Relaxed structures: Fm-3m Fe3Si(110) on Pm-3m NdCd(110)

1 cell of Fe3Si(110) on 1 of NdCd(110), with [1-10] along [001]; the film is strained by −3.6% and −3.6% in the plane and +4.0% along its normal. The learned potential PET-MAD placed the film on the substrate, for up to three pairs of terminations. DFT then relaxed up to 6 Å on each side of the interface, with the rest of the substrate held and the rest of the film rigid, and the same atoms of each slab alone.

The interface (5 Cd, 18 Fe, 5 Nd and 6 Si atoms), relaxed in r2SCAN+rVV10:
34
Lattice="3.8227 0 0 0 5.4061 0 0 0 38.4" pbc="T T F"
Nd 3.82 5.405 7.036
Cd 1.913 2.705 7.337
Cd 1.917 0.004 9.725
Nd 3.816 2.701 10.041
Nd 0 0 12.751
Cd 1.911 2.703 12.751
Cd 1.905 0.043 15.437
Nd 3.815 2.746 15.589
Nd 3.813 0.06 18.354
Cd 1.9 2.766 18.494
Fe 1.893 1.35 20.848
Fe 1.893 4.203 20.845
Fe 3.805 2.777 20.887
Si 3.804 0.074 21.226
Fe 1.892 0.075 23.026
Fe 3.803 1.479 23.043
Si 1.892 2.778 22.973
Fe 3.803 4.076 23.043
Si 3.802 0.075 25.038
Fe 1.891 1.414 25.058
Fe 3.802 2.778 25.08
Fe 1.891 4.142 25.058
Fe 1.89 0.075 27.096
Fe 3.802 1.427 27.096
Si 1.89 2.779 27.096
Fe 3.802 4.13 27.096
Si 3.802 0.075 29.158
Fe 1.89 1.427 29.158
Fe 3.802 2.779 29.158
Fe 1.89 4.13 29.158
Fe 1.89 0.075 31.219
Fe 3.802 1.427 31.219
Si 1.89 2.779 31.219
Fe 3.802 4.13 31.219

The strained slab of Fm-3m Fe3Si(110) alone (18 Fe and 6 Si atoms), relaxed in r2SCAN+rVV10:
24
Lattice="3.8227 0 0 0 5.4061 0 0 0 24" pbc="T T F"
Si 3.799 0.076 6.905
Fe 1.887 1.402 6.871
Fe 1.887 4.157 6.87
Fe 3.799 2.78 6.952
Fe 3.799 1.444 8.935
Fe 3.799 4.116 8.935
Fe 1.887 0.077 8.96
Si 1.887 2.78 8.975
Si 3.799 0.077 10.963
Fe 1.887 1.41 10.99
Fe 3.799 2.78 10.99
Fe 1.887 4.149 10.99
Fe 1.888 0.077 13.031
Fe 3.799 1.429 13.031
Si 1.888 2.78 13.031
Fe 3.799 4.132 13.031
Si 3.799 0.077 15.092
Fe 1.888 1.429 15.092
Fe 3.799 2.78 15.092
Fe 1.888 4.132 15.092
Fe 1.888 0.077 17.154
Fe 3.799 1.429 17.154
Si 1.888 2.78 17.154
Fe 3.799 4.132 17.154
